Relaxed structures from a DFT study of interstitial H in amorphous In-Zn oxide (In:Zn = 5:1)

They can include metastable forms and reference structures, such as a clean host or a free molecule. Learned potentials proposed many of the starting structures, and made any amorphous part.

A periodic cell (HIn60O102Zn12, charge +1), relaxed in r2SCAN:
175
Lattice="13.2524 0 0 0 13.2524 0 0 0 13.2524" pbc="T T T"
O 12.234 5.435 0.006
In 10.813 6.964 0.026
In 6.835 9.685 0.022
O 4.297 2.31 0.142
O 4.74 9.882 0.217
In 7.484 6.461 0.3
Zn 4.274 11.709 0.358
O 6.391 4.704 0.524
In 10.1 11.484 0.604
O 8.88 0.017 0.695
O 11.377 2.859 0.715
O 6.06 12.693 0.775
O 1.723 4.119 0.9
Zn 9.769 4.336 1.085
O 1.523 9.28 1.299
O 3.101 12.928 1.338
O 6.855 8.108 1.365
O 8.396 10.525 1.41
O 11.7 10.213 1.486
In 4.817 1.024 1.744
In 10.146 1.381 1.682
In 12.984 11.984 1.732
In 1.661 2.206 1.773
In 12.682 4.569 1.849
In 2.342 5.913 1.851
In 12.964 8.291 1.889
O 10.954 7.635 2.006
O 8.41 5.728 2.096
O 11.058 12.757 2.09
O 8.825 2.968 2.192
In 7.012 4.111 2.431
O 3.517 7.629 2.386
O 0.593 0.55 2.519
In 7.239 11.99 2.478
O 0.402 6.334 2.625
Zn 10.227 9.5 2.652
O 10.864 4.748 2.873
O 5.99 2.357 2.992
O 3.244 1.809 3.08
Zn 7.327 8.6 3.067
O 0.397 3.271 3.161
In 2.299 9.338 3.302
O 0.9 11.282 3.292
In 2.455 12.793 3.352
In 9.877 6.545 3.475
O 5.551 12.974 3.498
O 8.383 13.248 3.635
O 10.921 1.646 3.744
O 3.038 5.008 3.664
O 3.498 10.964 3.75
O 5.773 4.858 3.984
O 9.114 8.469 3.956
O 0.127 8.866 3.967
O 6.827 10.396 3.961
In 12.996 1.43 4.245
In 4.321 3.272 4.183
In 9.813 3.395 4.175
In 4.39 6.852 4.151
O 10.763 10.641 4.231
In 10.294 12.801 4.28
Zn 1.228 4.461 4.454
O 6.406 7.507 4.463
In 6.807 1.095 4.661
In 12.828 10.83 4.847
In 5.174 11.336 4.896
O 8.863 5.368 4.98
O 1.76 0.575 5.138
O 2.782 8.164 5.094
O 11.241 7.118 5.215
O 8.3 2.439 5.337
O 12.252 12.922 5.251
In 0.13 7.422 5.421
Zn 7.015 9.032 5.514
In 6.872 5.658 5.605
O 0.254 2.875 5.707
In 10.39 9.083 5.73
O 5.12 1.841 5.864
O 1.066 5.684 5.921
O 3.297 3.779 6.117
O 10.724 3.879 6.089
O 4.82 6.234 6.234
O 1.22 10.534 6.191
O 6.444 12.659 6.192
O 9.648 12.866 6.325
O 5.307 9.493 6.445
O 3.799 11.75 6.521
In 2.01 2.225 6.578
O 8.535 9.649 6.632
In 10.073 5.811 6.693
In 3.123 9.574 6.721
In 1.829 12.458 6.705
O 11.696 10.501 6.783
In 2.861 6.003 6.886
In 8.117 11.681 6.873
In 9.108 2.759 7.196
O 7.574 6.911 7.223
In 12.279 3.297 7.348
O 6.777 4.184 7.263
In 11.473 12.802 7.334
In 4.916 3.361 7.428
O 0.178 8.125 7.441
In 4.854 0.163 7.463
O 10.513 7.593 7.714
In 5.525 7.761 7.699
O 2.76 0.769 7.862
O 10.996 1.732 7.917
O 3.344 7.8 7.969
In 0.094 10.177 8.095
O 0.212 12.651 8.052
O 0.805 2.707 8.386
O 9.358 4.545 8.392
O 12.527 5.046 8.445
In 8.68 8.339 8.426
H 8.188 0.554 8.672
O 3.068 4.846 8.65
O 2.159 10.142 8.714
O 8.392 1.513 8.75
O 5.303 1.861 8.822
In 12.347 7.076 8.849
O 7.774 11.953 8.879
In 7.353 5.321 8.988
O 6.778 8.955 9.078
O 5.602 6.405 9.322
In 1.138 4.569 9.393
O 4.735 12.432 9.379
O 10.934 12.499 9.376
In 1.126 0.954 9.497
In 6.183 10.89 9.77
Zn 6.998 2.237 9.852
In 2.512 8.322 9.884
In 10.47 1.357 9.998
O 8.692 6.657 9.968
O 0.998 6.775 10.013
O 9.533 9.504 9.991
O 12.691 10.061 10.095
Zn 4.069 5.631 10.221
O 4.537 9.753 10.238
In 3.015 11.199 10.431
In 9.273 11.586 10.372
O 2.619 1.899 10.641
O 7.146 3.971 10.629
In 10.018 5.136 10.605
Zn 5.539 8.027 10.629
O 1.333 12.474 10.616
In 4.379 0.869 10.666
O 12.494 1.065 10.806
O 11.465 6.827 10.762
O 10.829 3.27 10.887
In 12.529 12.103 10.924
O 9.029 0.302 11.121
O 3.798 7.325 11.225
Zn 8.546 8.163 11.175
In 11.272 9.136 11.285
O 0.724 4.191 11.393
O 6.242 1.422 11.508
O 4.079 4.268 11.47
O 2.141 9.571 11.648
O 7.317 11.15 11.671
O 10.811 11.233 11.922
In 0.415 6.373 12.033
O 6.864 7.911 12.024
O 3.647 12.564 11.95
In 12.505 2.757 12.164
In 2.532 3.227 12.326
In 5.772 3.464 12.277
In 7.438 13.222 12.461
O 9.726 8.577 12.637
Zn 1.839 13.167 12.628
O 9.342 5.501 12.738
O 12.701 8.275 12.785
Zn 0.672 9.926 12.83
O 1.072 1.712 13.036
O 0.291 11.851 12.983
In 3.269 8.435 13.147
O 2.054 6.759 13.234

A periodic cell (HIn60O102Zn12, charge +1), relaxed in HSE06:
175
Lattice="13.2524 0 0 0 13.2524 0 0 0 13.2524" pbc="T T T"
O 12.253 5.464 0.029
O 2.071 6.779 0.003
In 10.833 6.984 0.021
In 6.829 9.68 0.009
O 4.315 2.303 0.124
O 4.738 9.871 0.228
In 7.493 6.457 0.31
Zn 4.296 11.718 0.354
O 6.44 4.68 0.506
O 8.951 0.076 0.622
In 10.086 11.504 0.606
O 11.396 2.871 0.712
O 6.077 12.723 0.774
O 1.779 4.117 0.902
Zn 9.768 4.351 1.1
O 1.506 9.269 1.328
O 8.34 10.59 1.349
O 3.119 12.934 1.347
O 6.905 8.114 1.352
O 11.676 10.232 1.466
In 4.816 1.031 1.731
In 10.172 1.397 1.681
In 12.964 11.989 1.741
In 1.657 2.221 1.779
In 12.674 4.575 1.857
In 2.378 5.904 1.852
In 13 8.248 1.919
O 11.002 7.612 2.012
O 8.416 5.723 2.105
O 11.052 12.767 2.099
O 8.847 2.97 2.211
In 7.023 4.099 2.423
O 3.517 7.613 2.413
O 0.592 0.563 2.521
In 7.212 11.975 2.486
O 0.438 6.299 2.622
Zn 10.301 9.486 2.67
O 10.87 4.756 2.891
O 6.004 2.346 2.96
O 3.251 1.828 3.061
Zn 7.327 8.596 3.071
O 0.396 3.284 3.158
In 2.312 9.351 3.305
O 0.875 11.295 3.295
In 2.433 12.805 3.335
In 9.881 6.547 3.477
O 5.568 12.968 3.493
O 8.392 13.212 3.625
O 10.937 1.651 3.746
O 3.071 5 3.673
O 3.479 10.999 3.741
O 9.136 8.476 3.925
O 5.815 4.82 3.998
O 0.143 8.851 3.99
O 6.792 10.386 3.959
In 4.34 3.269 4.162
In 9.828 3.394 4.181
In 4.369 6.885 4.182
O 10.789 10.641 4.245
In 13.007 1.436 4.253
In 10.305 12.803 4.279
Zn 1.236 4.509 4.421
O 6.394 7.511 4.459
In 6.835 1.086 4.622
In 12.837 10.829 4.862
In 5.154 11.351 4.882
O 8.875 5.39 4.993
O 1.765 0.59 5.132
O 2.83 8.242 5.079
O 11.238 7.147 5.233
O 8.332 2.413 5.337
O 12.253 12.93 5.255
In 0.109 7.445 5.477
Zn 6.979 9.043 5.525
In 6.877 5.687 5.591
O 0.268 2.879 5.716
In 10.38 9.099 5.731
O 5.151 1.812 5.776
O 1.119 5.735 5.891
O 10.73 3.886 6.091
O 3.354 3.75 6.179
O 4.807 6.247 6.223
O 1.216 10.543 6.216
O 6.431 12.639 6.194
O 9.66 12.813 6.317
O 5.3 9.496 6.479
O 3.782 11.743 6.513
In 2.012 2.243 6.599
O 8.532 9.647 6.625
In 10.076 5.809 6.698
In 3.124 9.579 6.737
In 1.817 12.472 6.684
O 11.708 10.492 6.784
In 2.884 5.958 6.927
In 8.106 11.675 6.873
In 9.115 2.782 7.192
O 6.814 4.201 7.236
O 7.534 6.929 7.224
In 5.044 3.246 7.323
In 12.279 3.285 7.343
In 11.474 12.798 7.334
In 4.846 0.1 7.477
O 0.139 8.129 7.481
O 10.482 7.576 7.726
In 5.507 7.756 7.708
O 2.76 0.764 7.841
O 10.991 1.737 7.917
O 3.33 7.801 7.965
O 0.213 12.666 8.036
In 0.09 10.183 8.108
O 0.789 2.701 8.404
O 9.347 4.555 8.382
O 12.508 5.054 8.413
In 8.658 8.334 8.426
H 8.209 0.573 8.632
O 8.388 1.528 8.716
O 2.942 4.918 8.716
O 2.146 10.12 8.733
O 5.323 1.806 8.773
In 12.306 7.073 8.871
O 7.764 11.913 8.868
In 7.335 5.315 8.986
O 6.764 8.942 9.089
O 5.582 6.387 9.313
In 1.058 4.579 9.42
O 4.726 12.41 9.389
O 10.935 12.509 9.372
In 1.135 0.944 9.495
In 6.182 10.874 9.787
Zn 6.999 2.198 9.856
In 2.479 8.3 9.874
In 10.475 1.36 9.996
O 8.665 6.636 9.969
O 9.518 9.504 9.988
O 0.936 6.802 10.058
O 12.658 10.083 10.095
Zn 4.043 5.619 10.221
O 4.538 9.762 10.27
In 2.997 11.175 10.444
In 9.27 11.59 10.352
O 7.111 3.948 10.602
In 10.003 5.141 10.617
Zn 5.532 8.011 10.626
O 1.316 12.465 10.608
In 4.383 0.832 10.674
O 2.633 1.858 10.653
O 12.485 1.065 10.816
O 11.413 6.83 10.757
O 10.822 3.276 10.884
In 12.517 12.109 10.932
O 8.995 0.308 11.06
O 3.775 7.333 11.209
Zn 8.546 8.147 11.174
In 11.255 9.155 11.287
O 0.712 4.183 11.415
O 6.23 1.401 11.503
O 4.072 4.273 11.493
O 2.12 9.56 11.65
O 7.306 11.159 11.667
O 10.792 11.25 11.919
O 3.628 12.541 11.948
O 6.861 7.903 12.028
In 0.437 6.383 12.071
In 12.503 2.751 12.162
In 2.543 3.209 12.325
In 5.765 3.463 12.265
In 7.455 13.221 12.457
O 9.733 8.572 12.628
Zn 1.829 13.168 12.63
O 9.357 5.523 12.752
O 12.693 8.274 12.781
Zn 0.661 9.921 12.856
O 1.077 1.723 13.045
O 0.283 11.853 13.001
In 3.274 8.445 13.104

A periodic cell (HIn60O102Zn12, charge +1), relaxed in r2SCAN:
175
Lattice="13.2524 0 0 0 13.2524 0 0 0 13.2524" pbc="T T T"
O 12.191 5.421 0.016
O 4.272 2.262 0.099
In 10.784 6.958 0.064
In 6.817 9.664 0.066
In 7.456 6.41 0.179
O 4.723 9.876 0.214
Zn 4.256 11.7 0.368
O 6.418 4.65 0.492
In 10.097 11.458 0.617
O 11.325 2.791 0.698
O 8.835 13.212 0.719
O 6.053 12.657 0.791
O 1.685 4.123 0.92
Zn 9.858 4.226 0.976
O 6.758 8.019 1.298
O 1.514 9.279 1.294
O 3.104 12.912 1.367
O 11.672 10.217 1.527
O 8.384 10.501 1.48
In 4.807 1.016 1.743
In 10.051 1.347 1.738
In 12.975 11.985 1.74
In 1.64 2.197 1.782
In 12.708 4.57 1.848
In 2.306 5.937 1.861
In 12.915 8.345 1.896
O 10.897 7.676 2.026
O 11.041 12.752 2.103
O 8.813 3.031 2.169
O 8.27 5.891 2.212
In 6.999 4.12 2.425
O 3.491 7.636 2.43
O 0.585 0.541 2.534
In 7.296 12.054 2.517
O 0.359 6.37 2.605
Zn 10.059 9.5 2.679
O 10.846 4.721 2.815
Zn 7.449 7.599 2.945
O 5.972 2.362 2.973
O 3.234 1.811 3.074
O 0.387 3.272 3.177
In 2.289 9.351 3.299
O 0.914 11.275 3.289
In 2.459 12.783 3.372
In 10.029 6.51 3.541
O 5.57 12.97 3.507
O 8.431 0.171 3.559
O 3.003 5.008 3.665
O 10.911 1.664 3.752
O 3.527 10.947 3.803
O 5.754 4.849 3.987
O 9.013 8.375 3.997
O 0.105 8.884 3.958
In 12.977 1.425 4.25
In 4.295 3.272 4.201
In 9.791 3.397 4.195
In 4.313 6.82 4.194
O 10.713 10.592 4.242
In 10.296 12.792 4.264
Zn 1.222 4.427 4.512
O 6.35 7.447 4.492
O 7.171 10.833 4.48
In 6.772 1.152 4.684
In 12.812 10.824 4.837
O 8.865 5.381 4.983
In 5.178 11.382 4.983
O 1.759 0.562 5.15
O 2.657 8.116 5.119
O 11.297 7.112 5.236
Zn 7.213 9.014 5.201
O 12.244 12.902 5.233
O 8.251 2.504 5.353
In 0.227 7.459 5.421
In 6.853 5.582 5.642
O 0.237 2.861 5.712
In 10.433 9.044 5.777
O 5.054 1.933 5.851
O 1.033 5.669 5.966
O 3.217 3.809 6.122
O 10.694 3.861 6.11
O 4.785 6.211 6.241
O 1.223 10.528 6.177
O 5.269 9.46 6.304
O 6.403 12.84 6.277
O 9.622 12.815 6.271
In 8.032 11.591 6.484
In 1.995 2.21 6.582
O 8.574 9.575 6.641
O 3.801 11.769 6.587
In 10.041 5.782 6.73
In 3.119 9.575 6.709
In 1.817 12.446 6.722
O 11.711 10.491 6.777
In 2.831 6.011 6.929
In 9.066 2.684 7.247
O 7.576 6.864 7.236
O 6.712 4.181 7.296
In 11.428 12.777 7.327
In 12.26 3.284 7.355
In 4.82 0.229 7.515
In 4.825 3.42 7.483
O 0.195 8.134 7.454
In 5.553 7.798 7.612
O 10.52 7.566 7.728
O 2.723 0.764 7.889
O 11.035 1.674 7.874
O 3.352 7.812 7.966
In 0.094 10.19 8.103
O 0.184 12.622 8.05
O 0.798 2.707 8.388
O 9.344 4.552 8.41
In 8.669 8.324 8.411
O 12.503 5.015 8.492
O 3.09 4.822 8.671
O 2.153 10.154 8.714
O 7.819 11.919 8.715
H 7.875 12.913 8.74
O 8.447 1.469 8.778
In 12.366 7.059 8.835
O 5.244 1.904 8.855
In 7.326 5.319 9.001
O 6.769 9.017 9.014
O 5.587 6.455 9.288
In 1.14 4.545 9.413
O 4.776 12.461 9.42
O 10.91 12.457 9.371
In 1.08 0.951 9.5
Zn 7.05 2.196 9.794
In 6.158 10.895 9.774
In 10.342 1.335 9.934
In 2.509 8.323 9.873
O 8.679 6.651 9.99
O 1.01 6.753 10.015
O 9.53 9.483 9.983
O 12.683 10.048 10.102
Zn 4.095 5.642 10.237
O 4.508 9.758 10.217
In 2.992 11.206 10.435
In 9.296 11.532 10.387
In 10.046 5.129 10.545
O 7.061 3.957 10.604
Zn 5.525 8.049 10.582
O 1.307 12.474 10.62
In 4.359 0.894 10.709
O 2.579 1.897 10.655
O 12.435 1.046 10.772
O 11.477 6.82 10.758
O 10.771 3.241 10.889
In 12.497 12.099 10.915
O 9.013 0.2 11.155
O 3.797 7.339 11.226
Zn 8.541 8.179 11.167
In 11.28 9.1 11.288
O 0.678 4.176 11.406
O 6.256 1.405 11.489
O 4.038 4.3 11.512
O 2.122 9.57 11.64
O 7.304 11.114 11.64
O 10.815 11.188 11.941
In 0.386 6.359 12.037
O 6.848 7.94 11.977
O 3.618 12.562 11.963
In 12.45 2.704 12.141
In 5.744 3.432 12.242
In 2.491 3.231 12.335
In 7.405 13.185 12.46
O 9.712 8.564 12.642
Zn 1.805 13.171 12.614
O 9.33 5.475 12.774
O 12.683 8.265 12.804
Zn 0.663 9.93 12.831
O 1.038 1.706 13.046
O 0.271 11.85 12.989
In 3.255 8.429 13.123
O 2.042 6.747 13.226

A periodic cell (HIn60O102Zn12, charge +1), relaxed in HSE06:
175
Lattice="13.2524 0 0 0 13.2524 0 0 0 13.2524" pbc="T T T"
O 12.201 5.452 0.039
O 2.041 6.772 0.003
In 10.784 6.976 0.056
In 6.828 9.65 0.062
In 7.473 6.411 0.182
O 4.732 9.82 0.248
O 6.473 4.624 0.439
Zn 4.248 11.633 0.46
O 8.94 0.016 0.64
In 10.106 11.476 0.618
O 11.345 2.806 0.684
O 6.085 12.644 0.774
O 1.775 4.117 0.91
Zn 9.875 4.242 0.976
O 6.833 8.026 1.293
O 1.488 9.29 1.329
O 3.155 12.881 1.448
O 11.657 10.22 1.526
O 8.372 10.547 1.454
In 4.813 0.995 1.69
In 10.103 1.359 1.73
In 1.605 2.209 1.77
In 12.965 11.975 1.77
In 12.706 4.597 1.856
In 2.337 5.937 1.866
In 12.936 8.325 1.929
O 10.941 7.652 2.024
O 11.053 12.754 2.117
O 8.863 3.03 2.178
O 8.301 5.889 2.202
In 7.049 4.12 2.377
O 0.591 0.549 2.549
O 3.478 7.636 2.459
In 7.271 12.007 2.541
O 0.395 6.352 2.598
Zn 10.114 9.499 2.689
O 6.007 2.358 2.8
O 10.865 4.734 2.834
O 3.255 1.873 2.968
Zn 7.497 7.615 2.955
O 0.383 3.293 3.166
In 2.288 9.381 3.313
O 0.898 11.291 3.315
In 2.444 12.803 3.389
O 8.447 0.127 3.523
O 5.594 12.966 3.492
In 10.065 6.522 3.557
O 10.943 1.665 3.748
O 3.038 5.015 3.68
O 5.835 4.839 3.944
O 3.502 10.987 3.868
O 9.059 8.38 3.984
O 0.113 8.877 3.984
In 4.338 3.315 4.056
In 9.824 3.398 4.189
In 4.287 6.888 4.228
In 13 1.436 4.268
O 10.737 10.602 4.252
In 10.311 12.795 4.262
Zn 1.229 4.462 4.49
O 6.339 7.482 4.46
O 7.122 10.852 4.512
In 6.818 1.167 4.567
In 12.811 10.816 4.861
O 8.904 5.413 5
In 5.149 11.449 5.023
O 2.674 8.199 5.105
O 1.802 0.599 5.153
O 12.257 12.914 5.239
O 8.313 2.458 5.318
O 11.321 7.136 5.257
Zn 7.109 9.046 5.274
O 5.141 2.009 5.529
In 0.248 7.488 5.481
In 6.879 5.654 5.589
O 0.289 2.873 5.72
In 10.405 9.064 5.78
O 1.116 5.712 5.937
O 10.716 3.86 6.098
O 4.79 6.233 6.212
O 1.216 10.545 6.205
O 3.321 3.789 6.251
O 5.266 9.463 6.337
O 9.626 12.76 6.252
O 6.322 12.852 6.326
In 7.985 11.625 6.49
In 2.029 2.255 6.642
O 8.552 9.607 6.642
In 10.104 5.781 6.724
In 3.107 9.572 6.729
O 3.773 11.733 6.672
In 1.797 12.469 6.7
O 11.715 10.488 6.776
In 2.891 5.913 6.985
In 9.06 2.737 7.226
In 5.097 3.213 7.212
O 6.851 4.202 7.203
O 7.5 6.915 7.229
In 12.268 3.26 7.338
In 11.425 12.78 7.316
O 0.158 8.149 7.492
In 5.515 7.796 7.64
In 4.79 0.056 7.729
O 10.473 7.581 7.717
O 11.046 1.669 7.849
O 2.716 0.749 7.884
O 3.333 7.807 7.952
O 0.182 12.626 8.04
In 0.085 10.208 8.115
O 0.776 2.711 8.421
O 9.356 4.588 8.388
O 12.437 5.052 8.42
In 8.628 8.334 8.395
O 8.486 1.514 8.745
O 5.324 1.842 8.7
O 7.761 11.902 8.73
O 2.874 4.964 8.806
O 2.129 10.122 8.75
H 7.833 12.884 8.776
In 12.298 7.094 8.851
In 7.304 5.326 8.962
O 6.742 9.007 9.049
O 5.549 6.417 9.279
O 10.904 12.459 9.349
In 0.987 4.597 9.434
In 1.112 0.944 9.501
O 4.763 12.458 9.645
Zn 7.023 2.141 9.744
In 10.334 1.341 9.901
In 2.456 8.284 9.853
In 6.151 10.856 9.869
O 8.633 6.637 9.97
O 9.505 9.48 9.972
O 0.889 6.815 10.075
O 12.631 10.065 10.093
Zn 4.045 5.61 10.245
O 4.49 9.747 10.263
In 9.303 11.521 10.356
O 7.032 3.929 10.521
In 10.013 5.134 10.524
In 2.953 11.161 10.477
Zn 5.499 8.005 10.588
O 1.273 12.46 10.616
O 2.617 1.832 10.682
O 11.392 6.833 10.742
O 12.422 1.043 10.769
O 10.76 3.251 10.862
In 12.463 12.104 10.894
O 8.991 0.177 11.079
In 4.345 0.828 11.094
O 3.748 7.335 11.208
Zn 8.523 8.16 11.152
In 11.251 9.109 11.288
O 0.643 4.171 11.425
O 6.323 1.381 11.468
O 4.043 4.334 11.6
O 2.078 9.538 11.647
O 7.315 11.096 11.673
O 10.796 11.192 11.934
O 6.833 7.923 11.983
In 12.424 2.698 12.12
In 0.39 6.39 12.084
O 3.497 12.44 12.083
In 5.778 3.442 12.177
In 2.474 3.231 12.298
In 7.462 13.174 12.466
O 9.696 8.555 12.627
Zn 1.7 13.153 12.6
O 9.341 5.489 12.772
O 12.654 8.267 12.802
Zn 0.637 9.923 12.857
O 1.024 1.717 13.043
O 0.22 11.843 13.015
O 4.306 2.071 13.13
In 3.252 8.428 13.073

A periodic cell (HIn60O102Zn12, charge +1), relaxed in r2SCAN:
175
Lattice="13.2524 0 0 0 13.2524 0 0 0 13.2524" pbc="T T T"
O 6.011 1.665 0.037
O 12.162 5.409 0.031
In 10.74 6.973 0.105
In 6.571 9.87 0.084
O 4.466 9.857 0.156
In 7.425 6.654 0.416
Zn 4.158 11.717 0.367
O 6.28 4.893 0.593
In 10.178 11.493 0.649
O 11.267 2.863 0.747
O 6.177 12.025 0.787
O 2.631 3.9 0.851
O 8.776 13.174 0.876
Zn 9.688 4.334 1.075
O 1.503 9.256 1.276
O 3.278 13.171 1.294
O 6.81 8.34 1.451
O 11.835 10.221 1.526
In 1.784 2.195 1.711
O 8.714 10.453 1.687
In 13.051 11.994 1.739
In 5.054 1.017 1.837
In 10.04 1.367 1.766
In 2.396 5.793 1.812
In 12.513 4.567 1.899
In 12.978 8.264 1.925
O 10.955 7.653 2.074
O 11.133 12.813 2.075
O 8.774 3.025 2.229
O 8.36 5.855 2.153
O 3.496 7.562 2.319
O 0.692 0.566 2.479
In 6.991 4.219 2.458
In 7.465 11.956 2.529
O 0.426 6.228 2.588
Zn 10.219 9.535 2.682
O 10.773 4.783 2.938
O 0.482 3.311 2.989
O 3.363 1.82 3.066
O 6.036 2.46 3.08
Zn 7.378 8.691 3.162
In 2.363 9.4 3.24
O 0.995 11.309 3.313
In 2.535 12.865 3.312
O 5.742 13.023 3.442
O 3.639 11.051 3.486
O 8.503 0.119 3.637
In 9.851 6.596 3.555
O 3.029 5.014 3.699
O 10.96 1.704 3.756
O 5.751 4.964 4.003
O 0.187 8.844 3.973
In 4.396 6.913 4.141
O 9.123 8.495 4.095
O 6.908 10.46 4.066
In 13.039 1.455 4.181
In 4.33 3.329 4.183
In 9.774 3.406 4.224
O 10.81 10.65 4.246
In 10.366 12.8 4.305
Zn 1.198 4.539 4.384
O 6.393 7.61 4.53
In 6.883 1.133 4.695
In 12.857 10.813 4.826
In 5.202 11.382 4.81
O 8.846 5.413 5.04
O 2.938 8.335 5.007
O 1.777 0.654 5.093
O 12.315 12.942 5.233
O 11.238 7.135 5.276
O 8.299 2.487 5.404
In 0.088 7.447 5.474
O 0.294 2.966 5.601
In 6.868 5.748 5.63
Zn 6.991 9.118 5.641
O 5.111 1.835 5.811
In 10.345 9.156 5.809
O 1.112 5.742 5.892
O 10.691 3.9 6.109
O 3.335 3.81 6.173
O 1.22 10.543 6.194
O 6.444 12.685 6.177
O 4.812 6.257 6.255
O 3.742 11.801 6.32
O 9.658 12.839 6.313
In 2.014 2.274 6.562
O 5.31 9.554 6.614
In 1.763 12.497 6.626
In 10.099 5.845 6.737
In 3.14 9.609 6.737
O 8.507 9.759 6.758
O 11.707 10.536 6.786
In 2.882 5.937 6.934
In 8.099 11.828 7.065
In 9.123 2.796 7.278
In 5.008 3.327 7.343
In 12.286 3.298 7.266
O 6.818 4.217 7.28
O 7.519 6.96 7.288
In 4.796 0.118 7.369
In 11.443 12.83 7.357
O 0.145 8.15 7.46
O 10.457 7.671 7.744
O 2.708 0.766 7.828
In 5.474 7.742 7.771
O 11.101 1.712 7.895
O 3.297 7.78 7.951
O 0.181 12.659 8.026
In 0.08 10.196 8.106
O 0.792 2.752 8.347
O 12.445 5.114 8.315
O 9.371 4.665 8.431
In 8.624 8.38 8.488
O 5.246 1.831 8.745
O 2.128 10.111 8.704
O 8.527 1.59 8.784
O 2.958 4.86 8.755
In 12.265 7.137 8.851
In 7.36 5.354 9.007
O 7.589 11.927 9.031
O 6.701 8.858 9.21
O 4.555 12.274 9.225
In 0.987 4.657 9.337
In 0.98 0.951 9.426
O 5.543 6.301 9.373
O 10.819 12.487 9.389
Zn 7.015 2.217 9.671
In 6.045 10.774 9.821
In 2.486 8.248 9.87
In 10.302 1.36 9.976
O 0.893 6.795 9.995
H 6.776 0.011 10.098
O 8.608 6.703 10.076
O 9.45 9.538 10.053
O 12.6 10.045 10.081
Zn 4.066 5.446 10.309
O 4.402 9.631 10.293
In 4.271 0.76 10.429
In 2.893 11.122 10.457
In 9.154 11.62 10.481
O 7.22 3.863 10.633
O 1.231 12.457 10.553
O 2.512 1.766 10.67
In 9.946 5.165 10.656
Zn 5.442 7.908 10.716
O 6.381 0.603 10.784
O 12.416 1.07 10.783
O 11.435 6.808 10.778
O 10.757 3.291 10.893
In 12.42 12.102 10.895
O 3.696 7.152 11.245
Zn 8.386 8.275 11.243
In 11.187 9.123 11.298
O 9.075 0.283 11.37
O 4.258 3.879 11.405
O 0.624 4.22 11.361
O 1.991 9.47 11.612
O 7.259 11.075 11.665
O 3.576 12.571 11.895
In 0.261 6.425 11.999
O 10.794 11.201 11.96
In 2.402 3.31 12.115
O 6.73 7.978 12.132
In 12.365 2.741 12.164
In 6.053 3.543 12.34
Zn 1.729 0.022 12.412
In 7.333 0.006 12.623
O 9.663 8.552 12.666
O 9.257 5.52 12.801
O 12.616 8.271 12.812
Zn 0.578 9.944 12.84
O 1.014 1.829 13.004
O 0.307 11.897 12.97
O 1.91 6.635 13.229
In 3.11 8.342 13.15
